Relaxed structures from a DFT study of an O vacancy holding one H in amorphous In-Ga oxide (In:Ga = 1:1)

They can include metastable forms and reference structures, such as a clean host or a free molecule. Learned potentials proposed many of the starting structures, and made any amorphous part.

A periodic cell (Ga36HIn36O107, charge -1), relaxed in HSE06:
180
Lattice="13.2311 0 0 0 13.2311 0 0 0 13.2311" pbc="T T T"
In 3.187 0.624 0.134
Ga 0.939 3.397 0.07
O 6.732 3.878 0.113
O 6.997 6.626 0.095
O 9.177 4.963 0.344
In 11.247 1.147 0.377
In 5.147 10.494 0.403
O 6.918 9.23 0.685
O 4.212 8.587 0.796
In 11.054 4.327 0.883
O 12.501 5.716 0.879
O 1.879 4.632 1.015
O 12.821 2.623 1.095
O 4.688 5.797 1.244
Ga 0.304 9.161 1.171
Ga 7.628 5.183 1.311
O 1.745 7.65 1.264
O 9.165 11.838 1.251
O 6.325 11.758 1.548
O 12.29 13.096 1.53
In 6.018 2.539 1.599
O 11.955 10.185 1.678
In 5.805 7.596 1.794
O 2.008 0.712 1.855
O 9.773 1.367 1.944
Ga 3.457 4.699 1.997
O 1.59 10.05 2.244
In 7.832 10.42 2.198
O 4.083 2.986 2.282
Ga 3.029 8.878 2.279
In 0.752 6.063 2.353
O 9.319 9.098 2.541
O 4.205 0.115 2.601
O 7.188 3.923 2.72
O 7.219 6.404 2.739
O 4.071 10.468 2.699
Ga 9.302 12.958 2.707
In 0.163 1.187 2.774
O 12.906 8.021 2.764
Ga 11.089 8.781 2.768
Ga 12.126 11.641 2.772
In 2.483 11.912 2.783
O 10.457 4.111 2.874
Ga 5.933 12.782 3.004
O 6.699 1.264 3.155
Ga 3.294 1.62 3.277
Ga 10.321 2.39 3.4
O 2.517 5.392 3.414
O 10.394 7.009 3.385
O 6.687 9.005 3.437
O 4.026 7.912 3.602
O 0.45 12.253 3.611
O 7.929 12.124 3.687
O 10.686 12.339 3.761
In 8.473 7.709 3.927
O 1.632 2.169 4.012
O 12.87 5.367 3.998
Ga 11.039 5.472 4.036
Ga 6.661 5.045 4.126
O 11.893 1.788 4.157
O 11.715 9.87 4.275
In 5.08 9.842 4.421
Ga 13.22 8.674 4.502
Ga 3.453 6.422 4.637
O 9.232 1.592 4.657
O 4.883 5.083 4.716
O 5.497 12.029 4.712
Ga 7.402 1.854 4.809
O 1.546 7.237 4.947
O 2.646 12.376 4.882
O 4.205 1.624 4.999
O 7.771 6.093 5.212
O 1.157 9.831 5.276
In 10.942 0.325 5.477
O 6.886 3.505 5.503
Ga 1.02 11.661 5.471
Ga 0.226 6.039 5.62
O 9.215 8.808 5.582
Ga 4.18 13.064 5.583
Ga 1.425 2.674 5.727
O 10.585 4.853 5.702
O 12.313 7.622 5.783
In 7.492 12.028 5.764
In 4.724 3.417 6.048
In 10.698 10.258 6.036
O 12.614 12.338 6.106
O 6.944 0.728 6.213
O 3.963 9.708 6.153
O 6.757 10.155 6.246
O 0.205 3.978 6.269
In 8.607 4.781 6.506
O 3.572 6.784 6.521
In 2.302 8.527 6.507
O 9.591 12.129 6.549
O 2.715 3.539 6.752
In 11.515 3.374 6.895
O 1.399 1.308 7.046
Ga 8.08 9.012 6.959
O 11.718 1.353 7.158
O 9.472 3.055 7.272
O 1.493 11.515 7.421
O 4.404 12.918 7.391
Ga 13.167 0.226 7.517
O 0.447 6.345 7.45
Ga 12.607 7.938 7.626
In 5.288 9.422 7.649
O 11.976 9.802 7.594
O 6.871 8.091 7.933
O 4.671 2.475 8.01
O 9.204 9.993 8.008
In 6.073 0.806 8.183
Ga 2.824 2.008 8.226
In 1.05 4.568 8.239
O 1.081 8.824 8.21
O 8.825 5.787 8.316
Ga 4.03 6.311 8.264
O 5.631 5.365 8.431
Ga 0.163 10.665 8.528
Ga 9.179 11.961 8.483
O 7.313 12.168 8.493
In 3.076 11.956 8.717
O 7.141 2.557 8.83
O 12.145 4.187 8.819
Ga 8.972 2.429 8.88
O 11.308 7.487 8.86
O 4.102 8.087 8.861
O 12.861 12.428 9.007
O 2.741 5.38 9.167
O 4.775 10.626 9.274
O 9.305 0.662 9.365
Ga 5.939 3.831 9.409
In 10.579 5.62 9.363
In 7.304 6.684 9.42
O 2.591 0.609 9.492
O 1.704 2.939 9.482
In 10.42 9.259 9.569
O 10.253 11.377 9.88
O 9.779 3.505 10.148
O 1.971 10.862 10.147
O 12.709 9.605 10.181
O 5.599 0.374 10.275
In 1.532 8.72 10.281
In 6.335 11.66 10.334
O 8.789 8.094 10.54
Ga 4.779 8.875 10.503
O 7.129 4.875 10.689
Ga 1.388 1.247 10.826
O 4.901 3.247 10.835
O 12.734 1.364 10.93
In 11.92 3.352 10.867
In 2.682 4.157 10.945
O 5.965 7.445 10.889
In 11.908 12.476 10.864
Ga 8.726 0.512 11.107
O 11.204 5.461 11.305
O 1.227 7.051 11.423
Ga 5.792 1.729 11.527
O 3.258 8.846 11.473
O 5.945 10.021 11.561
O 7.886 12.197 11.63
O 7.686 1.902 11.666
O 0.444 4.256 11.73
In 8.602 3.805 11.928
O 3.713 5.612 11.908
Ga 12.505 10.164 12.024
Ga 2.153 11.322 11.96
In 7.486 8.364 12.134
O 1.646 13.092 12.058
In 12.659 6.565 12.224
O 10.218 13.205 12.158
O 2.226 2.382 12.257
In 5.684 5.392 12.262
H 9.583 10.05 12.406
O 10.671 2.882 12.618
O 1.006 10.134 12.744
Ga 9.296 11.557 12.699
In 2.892 7.256 12.807
O 12.295 8.519 12.947
O 3.646 11.746 12.984
O 5.125 1.396 13.205

A periodic cell (Ga36In36O108), relaxed in r2SCAN:
180
Lattice="13.2311 0 0 0 13.2311 0 0 0 13.2311" pbc="T T T"
In 3.057 0.591 0.106
Ga 0.865 3.391 0.095
O 6.559 3.975 0.114
O 6.98 6.654 0.082
In 11.29 1.044 0.318
O 9.091 4.936 0.368
In 5.109 10.588 0.369
O 6.9 9.245 0.651
O 4.18 8.707 0.804
In 10.93 4.181 0.884
O 1.881 4.657 0.913
O 12.486 5.462 1.028
O 12.759 2.555 1.061
O 4.476 5.981 1.078
O 9.221 11.725 1.139
Ga 0.225 9.193 1.202
Ga 7.548 5.214 1.321
O 1.724 7.649 1.285
O 6.31 11.829 1.484
In 5.965 2.533 1.576
O 12.265 13.032 1.572
O 11.87 10.151 1.658
In 5.809 7.702 1.759
O 1.946 0.749 1.867
O 9.778 1.32 1.91
Ga 3.417 4.731 1.936
In 7.801 10.424 2.14
O 4.054 3.047 2.286
Ga 2.974 8.939 2.288
O 1.509 10.067 2.289
In 0.702 6.073 2.42
O 4.165 0.159 2.584
O 9.281 9.121 2.625
Ga 9.345 12.877 2.601
O 7.132 3.938 2.705
O 7.128 6.438 2.737
Ga 11.048 8.735 2.739
O 4.026 10.526 2.693
In 0.103 1.16 2.824
O 12.863 7.985 2.768
Ga 12.094 11.568 2.818
In 2.435 11.952 2.786
O 10.36 4.052 2.889
Ga 5.894 12.809 2.964
O 6.657 1.286 3.148
Ga 3.253 1.666 3.276
Ga 10.275 2.325 3.412
O 2.485 5.391 3.377
O 10.342 6.978 3.384
O 6.654 9.048 3.45
O 3.97 7.956 3.594
O 7.909 12.134 3.574
O 0.416 12.259 3.638
O 10.647 12.319 3.782
O 1.591 2.236 4.007
Ga 10.975 5.416 4.021
In 8.441 7.735 3.983
Ga 6.629 5.071 4.113
O 12.81 5.365 4.06
O 11.853 1.78 4.213
O 11.748 9.896 4.205
In 5.023 9.864 4.42
Ga 13.214 8.661 4.488
Ga 3.413 6.436 4.581
O 9.194 1.566 4.695
O 4.849 5.12 4.677
O 5.477 12.036 4.68
Ga 7.363 1.852 4.802
O 1.444 7.247 4.927
O 2.623 12.401 4.889
O 4.184 1.646 4.997
O 7.749 6.105 5.196
O 1.14 9.858 5.243
In 10.886 0.318 5.529
O 6.859 3.513 5.496
Ga 0.992 11.672 5.468
In 7.488 12.001 5.634
Ga 4.163 13.082 5.578
Ga 1.407 2.776 5.723
O 10.558 4.796 5.699
Ga 0.092 6.091 5.68
O 9.27 8.819 5.681
O 12.234 7.733 5.839
In 4.711 3.457 6.032
In 10.845 10.233 6.014
O 12.539 12.304 6.085
O 6.915 0.693 6.184
O 3.913 9.776 6.173
O 0.147 4.012 6.335
O 6.796 10.161 6.298
O 3.519 6.835 6.428
In 8.589 4.746 6.475
In 2.239 8.575 6.464
O 9.523 11.958 6.529
O 2.718 3.639 6.742
O 1.41 1.367 7.005
In 11.459 3.343 6.983
Ga 8.069 8.912 7.011
O 11.715 1.279 7.273
O 9.406 2.985 7.294
O 1.411 11.64 7.431
O 4.389 12.898 7.392
Ga 0.041 0.149 7.465
O 0.354 6.434 7.496
In 5.277 9.452 7.637
Ga 12.518 8.044 7.718
O 12.022 9.908 7.675
O 6.727 7.958 7.792
O 4.644 2.482 8.022
Ga 4.019 6.249 8.081
In 6.052 0.798 8.155
Ga 2.78 2.067 8.207
O 8.737 5.8 8.226
In 0.872 4.636 8.313
O 5.511 5.226 8.273
O 1.09 8.846 8.263
O 8.912 9.783 8.382
Ga 9.003 11.651 8.351
O 7.298 12.28 8.574
In 3.045 11.989 8.735
O 4.091 8.016 8.817
Ga 0.232 10.689 8.822
O 7.082 2.517 8.909
O 12.038 4.239 8.87
Ga 8.902 2.639 8.979
O 11.314 7.636 9.06
O 12.987 12.568 9.102
O 2.558 5.729 9.155
In 7.176 6.616 9.346
O 4.761 10.59 9.306
O 1.727 3.077 9.433
Ga 5.763 3.738 9.357
O 2.522 0.674 9.493
O 9.525 1.055 9.725
In 10.255 5.958 9.655
O 10.184 11.584 9.703
In 2.148 7.797 9.756
In 10.316 9.345 9.947
O 1.869 10.859 10.074
In 11.359 13.228 10.116
O 9.582 3.831 10.199
O 5.469 0.387 10.264
O 12.383 9.976 10.33
In 6.31 11.727 10.386
O 8.844 7.482 10.499
O 6.889 4.847 10.623
Ga 4.823 8.972 10.573
Ga 1.262 1.172 10.802
O 12.645 1.55 10.845
O 4.722 3.206 10.818
In 11.762 3.492 10.856
O 6.018 7.562 10.883
In 2.665 4.075 11.009
O 0.794 7.46 11.236
Ga 8.684 0.62 11.308
O 3.224 8.653 11.373
Ga 5.652 1.714 11.534
O 11.138 5.449 11.476
O 5.898 10.13 11.621
O 0.446 4.356 11.745
O 3.607 5.74 11.697
Ga 13.137 9.088 11.689
O 7.848 12.285 11.697
O 7.534 1.942 11.788
In 8.4 3.874 11.95
O 9.361 9.772 11.879
Ga 1.992 11.297 11.887
In 7.715 8.347 12.131
O 1.441 13.059 12.059
O 10.313 13.071 12.09
O 2.091 2.34 12.238
In 5.595 5.53 12.209
In 12.749 6.281 12.387
O 10.551 2.765 12.566
Ga 9.3 11.447 12.57
O 0.958 10.096 12.793
O 3.517 11.744 12.906
In 3.008 7.262 12.962
O 12.351 8.224 13.119
O 4.997 1.399 13.211

A periodic cell (Ga36HIn36O107, charge +1), relaxed in r2SCAN:
180
Lattice="13.2311 0 0 0 13.2311 0 0 0 13.2311" pbc="T T T"
Ga 0.856 3.441 0.041
In 3.13 0.633 0.141
O 6.639 4.079 0.185
O 6.908 7.054 0.187
In 11.199 1.029 0.338
O 9.176 4.988 0.379
In 4.909 10.609 0.489
O 4.267 8.647 0.816
O 1.89 4.713 0.853
In 10.995 4.137 1.001
O 12.46 5.526 0.967
O 12.786 2.602 1.09
O 4.481 5.9 1.144
Ga 0.188 9.225 1.174
O 1.78 7.643 1.292
O 9.23 12.123 1.324
Ga 7.698 5.071 1.429
In 5.991 2.53 1.55
O 6.353 11.637 1.478
O 12.262 13.102 1.6
O 11.854 10.183 1.7
O 1.958 0.725 1.887
O 9.838 1.516 1.953
Ga 3.383 4.643 1.95
In 5.666 7.506 1.953
In 8.015 10.495 2.07
O 4.046 2.962 2.234
O 1.516 10.062 2.237
Ga 2.957 8.895 2.29
In 0.705 6.088 2.355
O 4.207 0.075 2.456
O 9.289 9.066 2.579
O 7.168 6.303 2.747
O 4.003 10.488 2.679
In 0.095 1.211 2.828
O 7.227 3.801 2.781
O 12.894 8.026 2.768
Ga 11.062 8.763 2.79
Ga 12.028 11.643 2.816
In 2.38 11.928 2.796
Ga 5.922 12.722 2.947
Ga 9.24 13.169 2.851
O 10.328 4.172 2.986
O 6.673 1.21 3.08
Ga 3.265 1.571 3.24
O 6.653 9.024 3.172
O 2.466 5.337 3.369
O 10.379 7.015 3.389
Ga 10.305 2.442 3.486
O 4.032 7.883 3.56
O 7.863 12.105 3.642
O 0.375 12.257 3.655
O 10.623 12.38 3.823
In 8.441 7.681 3.919
O 1.614 2.198 3.999
O 12.859 5.355 4.003
Ga 11.04 5.514 4.094
Ga 6.641 4.969 4.156
O 11.858 1.877 4.305
O 11.688 9.889 4.294
In 5.122 9.848 4.377
O 9.13 1.429 4.527
Ga 13.191 8.703 4.496
O 4.837 5.02 4.636
Ga 3.417 6.367 4.589
O 5.452 12.008 4.659
Ga 7.315 1.821 4.758
O 4.191 1.557 4.942
O 1.579 7.213 4.903
O 2.595 12.396 4.877
O 7.71 6.091 5.221
O 1.171 9.84 5.236
O 6.849 3.468 5.495
O 9.231 8.787 5.548
Ga 0.97 11.665 5.495
In 10.903 0.329 5.561
Ga 0.25 6.031 5.616
Ga 4.15 13.009 5.593
Ga 1.413 2.716 5.708
In 7.483 12.015 5.718
O 10.597 4.927 5.776
O 12.338 7.611 5.774
In 4.681 3.355 6.012
O 3.986 9.724 6.124
O 6.746 10.111 6.13
In 10.723 10.29 6.103
O 12.548 12.309 6.137
O 6.882 0.703 6.186
O 0.191 4.022 6.252
O 3.632 6.785 6.44
In 2.322 8.541 6.434
In 8.59 4.752 6.48
O 9.521 12.166 6.587
O 2.69 3.639 6.722
In 11.521 3.345 6.854
Ga 8.083 8.997 6.905
O 1.358 1.346 7.042
O 9.44 2.944 7.094
O 11.699 1.334 7.258
O 0.542 6.398 7.449
O 1.457 11.56 7.428
O 4.422 12.724 7.391
Ga 13.159 0.18 7.554
Ga 12.641 7.97 7.613
O 12.062 9.81 7.633
In 5.303 9.545 7.659
O 4.579 2.316 7.888
O 6.84 8.137 7.903
O 9.234 9.998 7.933
Ga 4.177 6.268 8.105
In 6.026 0.756 8.166
Ga 2.773 1.977 8.21
In 1.054 4.582 8.217
O 1.155 8.807 8.229
O 8.823 5.741 8.284
O 5.711 5.319 8.371
Ga 9.059 11.945 8.503
O 7.179 12.043 8.514
Ga 8.953 2.365 8.728
Ga 0.291 10.623 8.712
O 7.115 2.558 8.754
O 12.155 4.204 8.78
O 4.119 8.036 8.814
In 3.026 11.96 8.765
O 11.364 7.5 8.859
O 12.825 12.4 9.04
O 2.716 5.659 9.168
O 9.163 0.605 9.283
In 10.613 5.643 9.285
In 7.398 6.772 9.38
O 4.735 10.52 9.427
O 2.499 0.628 9.514
O 1.793 3.056 9.451
Ga 6.117 3.903 9.476
In 10.427 9.283 9.542
In 2.143 7.683 9.73
O 9.766 3.383 10.023
O 10.022 11.363 9.993
O 1.847 10.857 10.105
O 5.489 0.381 10.245
O 12.39 9.934 10.262
O 8.834 8.091 10.425
In 6.224 11.663 10.43
Ga 4.775 8.882 10.61
O 4.929 3.25 10.744
O 7.203 4.964 10.711
Ga 1.291 1.217 10.847
In 11.841 3.297 10.795
O 6.041 7.507 10.842
In 11.764 12.348 10.793
O 12.683 1.397 10.863
In 2.888 4.036 10.937
Ga 8.65 0.622 11.057
O 0.617 7.384 11.051
O 10.957 5.35 11.294
O 3.183 8.479 11.394
Ga 5.768 1.724 11.485
O 7.634 2.039 11.632
Ga 13.164 9.047 11.634
O 0.318 4.335 11.719
O 3.78 5.665 11.746
O 7.665 12.416 11.679
O 5.861 10.01 11.796
In 8.744 3.885 11.858
Ga 1.942 11.347 11.901
In 7.609 8.522 12.073
O 1.521 13.125 12.118
O 10.068 13.212 12.107
O 2.161 2.416 12.227
In 5.794 5.644 12.26
In 12.556 6.248 12.265
H 12.361 11.919 12.351
O 10.617 2.83 12.599
O 0.986 10.045 12.757
Ga 8.963 11.738 12.806
O 3.516 11.779 12.855
In 3.066 7.117 13.021
O 12.357 8.221 13.078
O 8.513 10.005 13.14
O 5.085 1.426 13.159

A periodic cell (Ga36HIn36O107, charge +1), relaxed in HSE06:
180
Lattice="13.2311 0 0 0 13.2311 0 0 0 13.2311" pbc="T T T"
Ga 0.858 3.447 0.034
In 3.126 0.633 0.137
O 6.612 4.078 0.219
O 6.882 7.09 0.183
In 11.173 1.031 0.345
O 9.162 4.941 0.391
In 4.897 10.607 0.486
O 4.28 8.65 0.83
O 1.879 4.702 0.878
In 11.014 4.146 0.989
O 12.452 5.55 0.968
O 12.792 2.606 1.083
O 4.473 5.907 1.169
Ga 0.184 9.231 1.166
O 1.791 7.631 1.285
O 9.202 12.113 1.33
Ga 7.701 5.022 1.459
O 6.337 11.598 1.501
In 5.968 2.521 1.563
O 12.265 13.112 1.574
O 11.856 10.179 1.718
O 1.969 0.72 1.881
O 9.82 1.498 1.949
Ga 3.373 4.647 1.966
In 5.67 7.497 1.965
In 8.013 10.481 2.079
O 1.529 10.062 2.201
O 4.04 2.965 2.251
Ga 2.957 8.888 2.288
In 0.704 6.094 2.353
O 4.201 0.067 2.465
O 9.283 9.059 2.593
O 7.169 6.281 2.744
O 3.992 10.48 2.694
In 0.106 1.21 2.802
O 7.216 3.776 2.804
O 12.898 8.034 2.774
Ga 11.059 8.766 2.804
Ga 12.039 11.662 2.788
In 2.379 11.916 2.797
Ga 5.912 12.712 2.949
Ga 9.231 13.157 2.853
O 10.358 4.152 2.97
O 6.669 1.196 3.075
Ga 3.259 1.56 3.24
O 6.651 9.002 3.191
O 2.462 5.354 3.377
O 10.376 7.01 3.399
Ga 10.31 2.425 3.47
O 4.028 7.878 3.559
O 7.866 12.095 3.648
O 0.383 12.25 3.633
O 10.633 12.379 3.799
In 8.441 7.664 3.915
O 1.61 2.178 4.003
O 12.864 5.373 4.008
Ga 11.044 5.503 4.081
Ga 6.633 4.95 4.172
O 11.862 1.841 4.258
O 11.665 9.869 4.318
In 5.119 9.842 4.367
O 9.135 1.429 4.525
Ga 13.179 8.706 4.505
Ga 3.415 6.373 4.602
O 4.833 5.016 4.653
O 5.454 11.996 4.658
Ga 7.318 1.815 4.755
O 4.188 1.542 4.936
O 1.581 7.212 4.933
O 2.599 12.39 4.872
O 7.712 6.072 5.215
O 1.175 9.838 5.213
In 10.927 0.305 5.527
O 6.833 3.451 5.497
Ga 0.988 11.66 5.503
Ga 0.245 6.039 5.624
O 9.198 8.758 5.559
Ga 4.154 12.997 5.59
Ga 1.396 2.71 5.705
In 7.486 12.015 5.711
O 10.594 4.917 5.76
O 12.345 7.615 5.787
In 4.669 3.333 5.989
O 4.005 9.687 6.11
In 10.693 10.229 6.114
O 12.603 12.361 6.13
O 6.888 0.692 6.183
O 6.744 10.133 6.16
O 0.181 4.009 6.262
In 2.318 8.557 6.431
In 8.607 4.788 6.495
O 3.626 6.788 6.455
O 9.536 12.144 6.566
O 2.685 3.618 6.712
In 11.507 3.368 6.877
Ga 8.065 9.008 6.916
O 1.343 1.355 7.051
O 9.432 2.997 7.133
O 11.664 1.352 7.218
O 1.507 11.475 7.419
O 4.419 12.727 7.39
O 0.501 6.37 7.461
Ga 13.126 0.235 7.551
Ga 12.643 7.97 7.624
O 12.079 9.814 7.609
In 5.291 9.53 7.658
O 4.579 2.306 7.857
O 6.834 8.139 7.91
O 9.24 9.992 7.928
Ga 4.18 6.28 8.116
In 6.02 0.761 8.16
Ga 2.776 1.99 8.193
In 1.054 4.58 8.218
O 1.159 8.776 8.227
O 8.828 5.751 8.314
O 5.714 5.344 8.42
Ga 9.07 11.963 8.481
O 7.198 12.07 8.522
Ga 8.947 2.38 8.748
Ga 0.301 10.623 8.689
O 7.111 2.555 8.776
O 12.141 4.215 8.788
O 11.338 7.522 8.846
O 4.112 8.043 8.825
In 3.018 11.975 8.76
O 12.856 12.411 9.011
O 2.716 5.669 9.173
O 9.178 0.622 9.287
In 10.624 5.666 9.298
O 1.823 3.083 9.445
In 7.403 6.792 9.394
O 4.751 10.517 9.414
O 2.502 0.644 9.494
Ga 6.142 3.92 9.496
In 10.42 9.298 9.545
In 2.138 7.672 9.739
O 10.052 11.385 9.951
O 9.764 3.379 10.052
O 1.861 10.876 10.108
O 5.501 0.376 10.243
O 12.386 9.94 10.242
O 8.821 8.131 10.434
In 6.228 11.664 10.411
Ga 4.769 8.885 10.605
O 4.948 3.235 10.733
O 7.213 4.97 10.741
In 11.774 12.367 10.749
Ga 1.3 1.24 10.829
O 12.699 1.425 10.794
In 11.837 3.31 10.803
O 6.049 7.524 10.84
In 2.94 4.027 10.925
O 0.581 7.396 11.018
Ga 8.658 0.61 11.055
O 10.959 5.373 11.294
O 3.191 8.44 11.397
Ga 5.776 1.714 11.487
O 7.641 2.023 11.645
Ga 13.158 9.057 11.619
O 0.279 4.343 11.739
O 7.677 12.397 11.655
O 3.805 5.636 11.784
O 5.841 10.028 11.79
In 8.746 3.866 11.866
Ga 1.931 11.364 11.901
In 7.59 8.541 12.075
O 1.552 13.153 12.096
O 10.064 13.199 12.118
O 2.161 2.441 12.208
In 5.818 5.654 12.281
In 12.556 6.26 12.266
H 12.403 11.985 12.299
O 10.631 2.83 12.607
O 0.962 10.066 12.739
Ga 8.946 11.738 12.816
O 3.487 11.775 12.895
In 3.102 7.11 13.041
O 12.367 8.23 13.069
O 8.494 10.007 13.147
O 5.071 1.43 13.156

A periodic cell (Ga36HIn36O107, charge +1), relaxed in r2SCAN:
180
Lattice="13.2311 0 0 0 13.2311 0 0 0 13.2311" pbc="T T T"
In 3.001 0.692 0.104
Ga 0.827 3.451 0.071
O 6.867 7.172 0.079
O 6.615 4.103 0.183
In 11.24 1.039 0.385
O 9.129 5.011 0.374
In 4.828 10.674 0.518
O 1.91 4.694 0.846
O 4.2 8.672 0.82
In 10.951 4.152 0.929
O 12.51 5.439 0.997
O 12.755 2.58 1.07
O 4.483 5.921 1.097
Ga 0.199 9.218 1.204
O 1.749 7.634 1.289
O 9.269 12.062 1.319
In 5.979 2.479 1.521
Ga 7.683 5.024 1.463
O 6.34 11.63 1.495
O 12.321 13.068 1.584
O 11.858 10.173 1.696
O 1.97 0.767 1.912
Ga 3.412 4.652 1.919
In 5.675 7.55 1.867
O 9.839 1.459 1.971
In 7.999 10.46 2.018
O 4.068 2.972 2.239
Ga 2.954 8.88 2.31
O 1.51 10.037 2.3
In 0.719 6.074 2.391
O 4.208 0.077 2.548
O 9.302 9.062 2.569
O 7.125 6.293 2.697
O 4.008 10.48 2.701
O 7.217 3.765 2.786
O 12.884 7.992 2.764
Ga 11.072 8.736 2.768
Ga 12.062 11.623 2.813
In 2.412 11.934 2.784
Ga 9.265 13.105 2.848
In 0.116 1.184 2.864
O 10.342 4.123 2.929
Ga 5.937 12.708 2.968
O 6.7 1.195 3.062
O 6.658 9.012 3.146
Ga 3.282 1.597 3.269
O 10.387 6.962 3.343
O 2.488 5.321 3.352
Ga 10.329 2.409 3.491
O 4.044 7.867 3.549
O 7.879 12.08 3.64
O 0.412 12.24 3.65
In 8.445 7.637 3.844
O 10.667 12.368 3.819
O 1.629 2.215 4.032
O 12.866 5.322 4.033
Ga 6.641 4.957 4.147
Ga 11.039 5.454 4.058
O 11.883 1.836 4.303
O 11.724 9.85 4.268
In 5.135 9.825 4.383
Ga 0.002 8.659 4.491
O 9.166 1.436 4.577
O 4.852 5.009 4.631
Ga 3.434 6.354 4.553
Ga 7.341 1.817 4.739
O 5.468 11.986 4.684
O 1.532 7.231 4.85
O 2.622 12.377 4.888
O 4.212 1.584 4.976
O 7.752 6.061 5.165
O 1.155 9.813 5.307
O 6.882 3.466 5.502
O 9.227 8.699 5.499
Ga 1.011 11.636 5.493
In 10.947 0.286 5.575
Ga 0.239 6.03 5.632
Ga 4.168 13.023 5.592
Ga 1.437 2.737 5.746
O 10.585 4.783 5.704
In 7.463 12.002 5.72
O 12.317 7.618 5.804
In 4.721 3.377 6.039
O 6.867 0.71 6.148
O 3.985 9.679 6.116
O 6.756 10.072 6.148
In 10.738 10.137 6.056
O 12.608 12.307 6.123
O 0.189 4.006 6.333
O 3.557 6.71 6.392
In 8.614 4.721 6.459
In 2.323 8.494 6.461
O 9.568 12.009 6.503
O 2.741 3.606 6.774
Ga 8.04 8.837 6.826
O 1.436 1.347 7.044
In 11.504 3.323 6.961
O 9.436 2.943 7.237
O 11.749 1.276 7.309
O 0.622 6.431 7.428
O 4.42 12.806 7.401
Ga 0.07 0.134 7.509
O 1.463 11.615 7.477
Ga 12.678 7.979 7.633
In 5.285 9.44 7.663
O 12.025 9.821 7.682
O 6.761 7.966 7.753
O 9.197 9.776 7.921
O 4.674 2.419 8.004
Ga 4.06 6.199 8.07
In 6.067 0.744 8.166
Ga 2.818 2.037 8.227
O 8.78 5.789 8.212
In 0.925 4.607 8.32
O 5.587 5.221 8.309
O 1.142 8.839 8.261
Ga 9.033 11.625 8.309
O 7.302 12.182 8.357
O 4.026 7.981 8.713
O 12.058 4.286 8.843
Ga 0.302 10.648 8.808
In 3.089 11.973 8.802
O 7.12 2.487 8.916
Ga 8.946 2.545 8.918
O 11.487 7.473 8.932
O 12.943 12.486 9.099
O 2.635 5.633 9.203
In 7.246 6.657 9.298
Ga 5.87 3.756 9.402
O 4.788 10.518 9.391
O 2.563 0.659 9.528
O 1.743 3.033 9.476
In 10.369 5.867 9.539
In 10.507 9.252 9.529
O 9.507 0.931 9.669
In 2.162 7.712 9.742
O 10.1 11.427 9.765
O 9.627 3.737 10.137
O 1.875 10.876 10.132
O 5.613 0.225 10.25
H 7.612 10.031 10.169
In 11.342 13.105 10.161
O 12.409 9.923 10.298
O 9.01 7.755 10.37
In 6.522 11.516 10.384
O 12.609 1.535 10.735
O 6.981 4.934 10.675
O 6.036 7.633 10.729
Ga 4.786 9.032 10.681
Ga 1.245 1.253 10.758
O 4.796 3.119 10.771
In 11.766 3.462 10.843
In 2.797 4.06 10.992
O 0.77 7.416 11.21
Ga 8.694 0.691 11.306
O 11.055 5.431 11.443
O 3.193 8.554 11.377
Ga 5.7 1.604 11.476
O 0.382 4.357 11.715
O 3.742 5.711 11.713
Ga 13.158 9.055 11.677
O 7.553 2.016 11.799
O 7.786 12.434 11.796
In 8.497 3.915 11.928
In 7.652 8.574 11.873
O 5.747 10.1 11.93
Ga 1.851 11.403 11.918
O 10.297 13.077 12.107
O 1.345 13.164 12.054
O 2.093 2.401 12.234
In 5.739 5.717 12.273
In 12.672 6.276 12.351
O 10.53 2.772 12.58
O 0.896 10.125 12.797
Ga 9.119 11.637 12.798
In 3.01 7.179 12.974
O 12.351 8.221 13.117
O 8.616 9.921 13.076
O 3.303 11.827 13.05
O 5.013 1.375 13.163
